Relaxed surfaces of ZrTiN2 (P63/mmc)

Miller indices refer to the conventional cell with roughly a = 3.1 Å, c = 10.4 Å. A slab's termination, or an adsorbate's site, needn't be the most stable one. Unless it was free, the lattice is the bulk crystal's, which may come from another functional.

A (10-10) slab (16 N, 8 Ti and 8 Zr atoms), relaxed in r2SCAN:
32
Lattice="3.1122 0 0 0 10.3682 0 0 0 26.6793" pbc="T T F"
Ti 1.556 2.592 7.845
N 0 1.274 8.369
N 0 3.91 8.369
Zr 1.556 0.043 9.308
Zr 1.556 5.141 9.308
Ti 0 2.592 10.231
N 0 6.457 10.18
N 0 9.096 10.18
Ti 1.556 7.776 11.045
N 1.556 1.276 11.068
N 1.556 3.908 11.068
Zr 0 5.219 11.996
Zr 0 10.334 11.996
Ti 1.556 2.592 12.914
N 1.556 6.501 12.888
N 1.556 9.052 12.888
N 0 1.316 13.791
N 0 3.868 13.791
Ti 0 7.776 13.765
Zr 1.556 0.035 14.683
Zr 1.556 5.149 14.683
Ti 0 2.592 15.634
N 0 6.46 15.611
N 0 9.092 15.611
Ti 1.556 7.776 16.448
N 1.556 1.273 16.499
N 1.556 3.912 16.499
Zr 0 5.228 17.371
Zr 0 10.325 17.371
N 1.556 6.459 18.31
N 1.556 9.094 18.31
Ti 0 7.776 18.835

A (10-12) slab (20 N, 10 Ti and 10 Zr atoms), relaxed in r2SCAN:
40
Lattice="3.1122 0 0 0 11.6858 0 0 0 27.3642" pbc="T T F"
N 0 2.185 7.707
Zr 1.556 3.186 8.639
Ti 0 0.556 8.709
N 1.556 10.739 8.651
Zr 0 9.185 8.932
N 1.556 7.525 9.077
Ti 0 6.091 9.454
N 1.556 1.365 9.921
N 0 4.099 10.199
Ti 1.556 11.056 10.931
N 0 9.51 11.05
Zr 0 2.194 11.265
Zr 1.556 7.939 11.305
N 0 6.357 11.498
Ti 1.556 4.808 11.657
N 0 0.117 12.292
N 1.556 2.862 12.703
Ti 0 9.821 13.28
N 1.556 8.288 13.499
Zr 1.556 0.87 13.682
Zr 0 6.713 13.682
N 1.556 5.137 13.865
Ti 0 3.604 14.085
N 1.556 10.563 14.662
N 0 1.623 15.072
Ti 1.556 8.617 15.707
N 0 7.069 15.866
Zr 1.556 5.487 16.059
Zr 0 11.231 16.099
N 0 3.916 16.314
Ti 1.556 2.369 16.433
N 0 9.327 17.166
N 1.556 0.374 17.443
Ti 0 7.334 17.91
N 1.556 5.9 18.288
Zr 0 4.24 18.432
Ti 0 1.184 18.655
N 1.556 2.687 18.713
Zr 1.556 10.239 18.725
N 0 11.241 19.657

A (10-13) slab (40 N, 20 Ti and 20 Zr atoms), relaxed in r2SCAN:
80
Lattice="6.2244 0 0 1.5561 13.1483 0 0 0 25.6267" pbc="T T F"
Zr 6.22 4.243 7.615
N 6.224 2.218 8.059
N 3.111 1.509 8.277
N 3.114 8.106 8.384
N 6.222 8.183 8.475
Ti 1.496 6.74 8.597
Ti 4.73 6.755 8.593
Zr 1.559 9.788 8.609
Zr 4.669 9.846 8.603
N 3.098 11.395 8.589
N 6.24 11.392 8.589
N 1.543 4.598 8.92
N 4.679 4.595 8.92
Ti 1.56 12.76 8.941
Ti 4.667 12.901 8.929
Zr 1.595 2.432 9.424
Zr 4.627 2.427 9.422
N 1.535 0.265 10.265
N 4.689 0.264 10.261
Ti 3.114 4.973 10.443
Ti 6.223 5.023 10.528
N 1.551 6.569 10.626
N 4.674 6.569 10.621
Zr 3.115 8.164 10.707
Zr 6.222 8.189 10.742
N 4.664 9.765 10.739
N 1.56 9.759 10.76
Ti 3.093 11.298 10.892
Ti 6.244 11.301 10.89
N 3.114 2.899 11.074
N 6.222 2.893 11.064
Zr 3.113 0.796 11.739
Zr 6.223 0.825 11.733
N 1.559 11.774 12.382
N 4.666 11.771 12.374
Ti 1.556 3.388 12.609
Ti 4.669 3.382 12.604
N 3.113 4.924 12.67
N 6.223 4.915 12.704
Zr 1.556 6.518 12.813
Zr 4.668 6.518 12.813
N 3.113 8.122 12.923
N 6.223 8.113 12.957
Ti 1.556 9.649 13.018
Ti 4.667 9.655 13.023
N 1.553 1.263 13.245
N 4.67 1.266 13.252
Zr 3.114 12.212 13.894
Zr 6.224 12.241 13.887
N 3.114 10.144 14.563
N 6.222 10.138 14.552
Ti 3.093 1.736 14.737
Ti 6.243 1.738 14.734
N 1.552 3.278 14.867
N 4.672 3.272 14.888
Zr 3.115 4.848 14.884
Zr 6.221 4.873 14.92
N 1.561 6.468 15.001
N 4.663 6.468 15.005
Ti 3.114 8.014 15.099
Ti 6.223 8.064 15.184
N 1.577 12.772 15.362
N 4.648 12.773 15.366
Zr 1.517 10.605 16.203
Zr 4.709 10.61 16.205
Ti 4.669 0.136 16.698
Ti 1.552 0.277 16.686
N 1.569 8.439 16.707
N 4.657 8.442 16.707
N 3.097 1.645 17.037
N 6.239 1.642 17.038
Zr 1.553 3.249 17.018
Zr 4.667 3.191 17.024
Ti 1.616 6.297 17.03
Ti 4.607 6.282 17.033
N 3.115 4.854 17.152
N 6.223 4.931 17.243
N 6.226 11.528 17.35
N 3.112 10.819 17.568
Zr 3.117 8.794 18.012

A (10-11) slab (32 N, 16 Ti and 16 Zr atoms), relaxed in r2SCAN:
64
Lattice="6.2244 0 0 1.5561 10.7128 0 0 0 25.4341" pbc="T T F"
Zr 6.225 5.187 7.631
Ti 1.582 2.172 8.016
Ti 4.644 2.172 8.015
N 3.113 0.744 8.153
N 6.225 0.791 8.244
N 1.431 6.039 8.727
N 4.797 6.038 8.725
N 6.224 3.369 8.828
Zr 3.113 10.074 8.824
Zr 6.223 10.075 8.838
N 3.113 3.221 8.951
N 1.555 8.584 9.349
N 4.669 8.58 9.348
Ti 3.11 7.061 9.821
Ti 6.226 7.103 9.908
Zr 1.596 4.343 10.052
Zr 4.63 4.346 10.053
Ti 3.113 1.573 10.4
Ti 6.225 1.612 10.367
N 1.563 0.096 10.834
N 4.66 0.103 10.844
N 3.112 5.378 11.286
N 6.225 5.367 11.301
Zr 1.56 9.338 11.418
Zr 4.663 9.317 11.416
N 4.663 2.602 11.549
N 1.561 2.601 11.55
N 3.107 7.856 11.935
N 6.229 7.863 11.95
Ti 1.562 6.408 12.461
Ti 4.662 6.408 12.467
Zr 3.111 3.661 12.725
Zr 6.225 3.662 12.709
Ti 1.55 0.914 12.973
Ti 4.674 0.914 12.967
N 1.561 10.179 13.499
N 4.664 10.172 13.484
N 1.551 4.722 13.884
N 4.673 4.72 13.885
Zr 3.108 8.697 14.016
Zr 6.229 8.718 14.018
N 6.224 1.945 14.149
N 3.112 1.955 14.133
N 1.549 7.226 14.601
N 4.676 7.22 14.59
Ti 6.224 5.749 15.034
Ti 3.112 5.71 15.067
Zr 1.517 2.979 15.382
Zr 4.706 2.976 15.381
Ti 3.11 0.219 15.526
Ti 6.227 0.261 15.613
N 3.114 9.451 16.085
N 6.223 9.456 16.086
N 6.223 4.101 16.483
N 3.113 3.954 16.606
Zr 1.555 7.961 16.61
Zr 4.669 7.961 16.596
N 1.681 1.284 16.707
N 4.54 1.285 16.709
N 3.112 6.531 17.19
N 6.224 6.578 17.281
Ti 1.531 5.151 17.418
Ti 4.693 5.151 17.419
Zr 3.111 2.135 17.803
